Relaxed point defects in MgCd2ZnSe4 (I-4)

Each is one defect in a periodic cell, named by the atoms that it adds and removes. Nearby atoms may have rearranged, and its site needn't be the most stable one. Unless it was free, the lattice is the bulk crystal's, which may come from another functional.

In in place of one Mg atom (Cd12InMg5Se24Zn6, charge -1), relaxed in r2SCAN+rVV10:
48
Lattice="2.973 -8.9191 -5.9215 2.973 8.9191 -5.9215 8.9191 -2.973 5.9215" pbc="T T T"
Cd 6.042 -2.837 -8.99
Zn 8.823 -0.052 -8.983
Cd 6.02 2.981 -8.734
Se 7.571 -4.448 -7.486
Se 10.198 -1.43 -7.496
Se 4.356 -1.502 -7.398
Se 7.632 1.41 -7.399
Se 4.388 4.522 -7.37
Cd 6.032 -5.924 -5.919
Mg 3.001 -3.033 -5.898
Mg 8.931 -2.961 -5.925
Cd 11.878 -0.073 -5.933
Cd 5.979 -0.02 -5.949
Mg 2.975 2.982 -5.922
Mg 8.906 2.992 -5.885
Cd 5.822 6.11 -5.805
Se 4.307 7.811 -4.573
Se 4.546 1.606 -4.451
Se 7.413 -7.572 -4.394
Se 4.536 -4.384 -4.372
Se 10.466 -4.318 -4.388
Se 7.39 -1.631 -4.381
Se 10.435 1.553 -4.446
Se 7.35 4.4 -4.436
Se 13.236 -1.502 -4.074
Cd 8.955 -5.967 -2.963
Cd 3.085 -0.08 -3.021
Zn 11.951 2.816 -3.011
Zn 5.947 3.004 -2.991
Zn 5.967 -3.006 -2.932
Cd 8.913 -0.005 -2.943
Cd 8.927 5.906 -2.909
Zn 11.857 -3.003 -2.815
Se 1.592 1.564 -1.63
Se 10.513 4.154 -1.613
Se 10.558 -7.491 -1.524
Se 7.332 -4.455 -1.503
Se 4.603 -1.588 -1.485
Se 7.263 1.524 -1.536
Se 10.461 -1.538 -1.435
In 10.992 -11.101 -0.764
Mg 5.955 -0.024 0.004
Cd 8.881 2.937 0.011
Cd 8.887 -3.01 0.062
Se 10.381 -4.639 1.521
Se 7.501 -1.357 1.54
Se 10.406 1.417 1.517
Zn 9.029 0.016 2.945

In in place of one Mg atom (Cd32InMg15Se64Zn16, charge +1), relaxed in r2SCAN+rVV10:
128
Lattice="0 -11.8922 -11.8431 -11.8922 0 -11.8431 11.8922 0 -11.8431" pbc="T T T"
Se 1.602 -10.454 -31.119
Cd -0.003 -11.89 -29.576
Mg -2.973 -8.924 -29.61
Se -1.448 -10.277 -28.086
Se 4.499 -10.283 -28.09
Se 1.441 -7.555 -28.093
Zn -5.938 -8.918 -26.651
Zn 0.002 -8.919 -26.651
Cd 2.967 -11.888 -26.637
Cd -2.968 -5.957 -26.644
Se -4.582 -10.352 -25.208
Se 1.358 -10.354 -25.207
Se 7.293 -10.356 -25.203
Se -1.363 -7.488 -25.209
Se 4.585 -7.484 -25.203
Se 1.363 -4.422 -25.207
Mg -5.923 -11.889 -23.688
Cd -2.97 -8.922 -23.678
Cd 2.968 -8.922 -23.685
Mg 0.001 -5.967 -23.694
Cd -8.877 -8.879 -23.647
Cd -3.013 -3.011 -23.647
Se -7.46 -10.524 -22.172
Se -1.528 -10.531 -22.17
Se 4.412 -10.53 -22.168
Se -4.416 -7.305 -22.173
Se 1.528 -7.311 -22.168
Se 7.468 -7.305 -22.157
Se -1.526 -4.596 -22.174
Se 4.423 -4.585 -22.156
Se 10.335 -10.493 -22.148
Se 1.554 -1.398 -22.144
Zn -2.971 -11.887 -20.73
Zn -8.891 -11.835 -20.708
Cd -11.859 -8.873 -20.681
Cd -5.932 -8.903 -20.706
Cd -0.004 -8.923 -20.722
Cd 5.93 -8.923 -20.715
Zn -2.98 -5.951 -20.724
Zn 2.968 -5.953 -20.731
Cd -5.961 -2.987 -20.708
Cd -0.037 -3.017 -20.674
Zn -3.008 -0.052 -20.712
Se -4.337 -10.457 -19.284
Se 1.615 -10.453 -19.291
Se 7.565 -10.456 -19.297
Se -7.557 -7.382 -19.284
Se -1.608 -7.38 -19.287
Se 4.33 -7.38 -19.281
Se 10.274 -7.377 -19.279
Se -4.335 -4.509 -19.285
Se 1.618 -4.515 -19.278
Se 7.561 -4.511 -19.283
Se -1.609 -1.433 -19.277
Se 4.324 -1.432 -19.296
Cd -5.953 -11.886 -17.765
Mg -8.913 -8.911 -17.762
Mg -2.98 -8.91 -17.781
Mg 2.968 -8.92 -17.774
Cd -0.003 -5.952 -17.754
Cd -11.889 -5.94 -17.758
Cd -5.946 -5.945 -17.76
Cd 5.946 -5.945 -17.76
Mg -2.981 -2.978 -17.762
Mg 2.972 -2.967 -17.765
Cd -5.939 -0.003 -17.765
Se -1.447 -10.289 -16.262
Se 4.509 -10.274 -16.254
Se 7.391 -7.558 -16.252
Se -1.442 -4.336 -16.25
Se 4.502 -4.332 -16.251
Se 7.384 -1.618 -16.256
Se -4.501 -7.557 -16.249
Se 1.444 -7.567 -16.237
Se -7.39 -4.335 -16.248
Se 10.45 -4.326 -16.24
Se -4.501 -1.607 -16.246
Se 1.445 -1.612 -16.245
Cd -3.02 -11.857 -14.84
Zn -5.954 -8.912 -14.815
Zn -0.053 -8.896 -14.835
Cd -8.908 -5.959 -14.81
Cd -2.985 -5.932 -14.811
Cd 2.968 -5.933 -14.801
Zn -11.837 -2.999 -14.84
Zn -5.938 -2.98 -14.814
Zn -0.003 -2.971 -14.808
Zn 5.939 -2.972 -14.807
Cd -8.869 -0.036 -14.836
Cd -2.97 -0.002 -14.792
Se 1.395 -10.334 -13.39
Se -1.363 -7.47 -13.364
Se 4.585 -7.477 -13.376
Se -4.584 -4.407 -13.359
Se 1.362 -4.403 -13.367
Se 7.309 -4.414 -13.376
Se 10.499 -1.56 -13.394
Se -7.292 -1.537 -13.356
Se -1.359 -1.536 -13.364
Se 4.58 -1.538 -13.368
Cd -3.014 -8.873 -11.878
Mg -5.947 -5.945 -11.85
Mg -0.001 -5.924 -11.852
Cd -8.882 -3.016 -11.874
Mg 5.947 -5.946 -11.85
Cd -2.969 -2.968 -11.84
Cd 2.97 -2.968 -11.836
Mg 0 0.001 -11.849
Mg 5.923 -0.002 -11.849
Se 1.526 -7.294 -10.333
Se -1.528 -4.58 -10.326
Se 4.416 -4.586 -10.332
Se -4.411 -1.361 -10.323
Se 1.529 -1.36 -10.327
Se 7.458 -1.368 -10.332
Zn -2.969 -5.938 -8.888
Zn 2.981 -5.94 -8.882
Cd -5.934 -2.966 -8.871
Cd 0.003 -2.968 -8.879
Zn 2.972 -0.004 -8.888
Se 1.609 -4.51 -7.445
Se -1.613 -1.437 -7.447
Se 4.338 -1.434 -7.442
Mg -2.968 -2.972 -5.933
Mg 2.982 -2.982 -5.938
Cd 0.002 0 -5.945
Se 1.451 -1.603 -4.419
In -0.001 -0.001 -0.004

In in place of one Mg atom (Cd32InMg15Se64Zn16, atomic moments summing to 0.6 μB), relaxed in r2SCAN+rVV10:
128
Lattice="0 -11.8922 -11.8431 -11.8922 0 -11.8431 11.8922 0 -11.8431" pbc="T T T"
Se 1.607 -10.454 -31.119
Mg -2.975 -8.917 -29.601
Se -1.449 -10.28 -28.085
Se 4.501 -10.282 -28.083
Se 1.445 -7.556 -28.086
Zn -0.001 -8.919 -26.649
Cd -2.974 -5.952 -26.64
Cd 2.975 -5.949 -26.641
Se -4.585 -10.353 -25.206
Se 1.36 -10.354 -25.205
Se 7.305 -10.355 -25.197
Se -1.361 -7.483 -25.206
Se 4.585 -7.482 -25.201
Se 1.355 -4.403 -25.205
Mg -5.935 -11.89 -23.687
Cd -8.883 -8.886 -23.659
Cd -2.971 -8.919 -23.681
Cd 2.97 -8.92 -23.681
Mg 0.001 -5.953 -23.69
Cd -3.007 -3.006 -23.66
Se -7.476 -10.533 -22.169
Se -1.526 -10.529 -22.167
Se 4.418 -10.529 -22.166
Se -4.42 -7.307 -22.17
Se 1.526 -7.307 -22.167
Se 7.465 -7.301 -22.157
Se -1.523 -4.584 -22.17
Se 4.426 -4.59 -22.157
Se 10.322 -10.486 -22.113
Se 1.568 -1.406 -22.112
Zn -8.89 -11.865 -20.691
Cd -11.87 -8.876 -20.676
Cd -5.94 -8.913 -20.714
Cd -0.001 -8.919 -20.721
Cd 5.938 -8.919 -20.718
Zn 2.973 -5.952 -20.728
Zn -2.973 -5.947 -20.733
Cd -5.954 -2.979 -20.715
Cd -0.028 -3.014 -20.673
Cd 5.951 -2.971 -20.716
Zn -3.013 -0.024 -20.693
Se -4.333 -10.457 -19.285
Se 1.614 -10.454 -19.288
Se 7.55 -10.447 -19.275
Se -7.564 -7.381 -19.286
Se -1.613 -7.38 -19.288
Se 4.336 -7.38 -19.284
Se 10.267 -7.372 -19.274
Se -4.33 -4.51 -19.286
Se 1.624 -4.516 -19.274
Se 7.555 -4.509 -19.283
Se -1.612 -1.434 -19.277
Se 4.339 -1.442 -19.274
Cd -5.944 -11.887 -17.756
Cd 0 -11.89 -17.776
Mg -8.915 -8.915 -17.758
Mg -2.977 -8.916 -17.774
Mg 2.974 -8.918 -17.775
Cd -11.888 -5.943 -17.759
Cd -5.946 -5.945 -17.759
Cd -0.005 -5.946 -17.76
Cd 5.946 -5.945 -17.758
Mg -2.979 -2.976 -17.758
Mg 2.975 -2.973 -17.757
Cd -5.948 -0.005 -17.757
Cd -0.002 0.001 -17.744
Se -1.448 -10.286 -16.25
Se 4.506 -10.271 -16.253
Se 1.455 -7.55 -16.252
Se -4.499 -7.561 -16.241
Se 7.392 -7.555 -16.245
Se -7.394 -4.331 -16.242
Se -1.447 -4.335 -16.244
Se 4.5 -4.337 -16.245
Se 10.436 -4.338 -16.249
Se -4.502 -1.61 -16.239
Se 1.446 -1.611 -16.242
Se 7.386 -1.621 -16.249
Cd -3.013 -11.867 -14.832
Zn -5.949 -8.918 -14.803
Zn -0.025 -8.887 -14.846
Zn 5.951 -8.917 -14.809
Cd -2.979 -5.94 -14.799
Cd 2.974 -5.94 -14.797
Zn -5.945 -2.973 -14.803
Zn -0.001 -2.972 -14.806
Zn 5.939 -2.974 -14.808
Cd -8.878 -0.023 -14.835
Cd -2.972 0.001 -14.793
Cd 2.971 0.001 -14.793
Se 1.407 -10.309 -13.412
Se -1.358 -7.485 -13.36
Se 4.593 -7.476 -13.372
Se -4.586 -4.408 -13.358
Se 1.362 -4.406 -13.364
Se 7.301 -4.415 -13.371
Se 10.483 -1.575 -13.408
Se -7.306 -1.534 -13.355
Se -1.36 -1.537 -13.362
Se 4.585 -1.536 -13.363
Cd -3.001 -8.884 -11.858
Cd -8.892 -3.005 -11.859
In 0.003 -11.889 -11.844
Mg -5.946 -5.946 -11.845
Mg 0.001 -5.935 -11.848
Mg 5.946 -5.946 -11.847
Cd -2.97 -2.971 -11.837
Cd 2.973 -2.97 -11.839
Mg 0 0.001 -11.846
Mg 5.936 0 -11.844
Se 1.521 -7.31 -10.329
Se -1.526 -4.584 -10.322
Se 4.418 -4.586 -10.327
Se -4.418 -1.364 -10.323
Se 1.526 -1.362 -10.325
Se 7.472 -1.361 -10.327
Zn -2.976 -5.938 -8.884
Zn 2.97 -5.945 -8.891
Cd 0.001 -2.971 -8.877
Zn -2.972 0.001 -8.888
Zn 2.971 0 -8.889
Se 1.612 -4.511 -7.445
Se -1.613 -1.436 -7.444
Se 4.332 -1.434 -7.442
Mg -2.976 -2.971 -5.931
Mg 2.975 -2.976 -5.931
Se 1.447 -1.604 -4.408
Zn 0.018 -2.994 -3
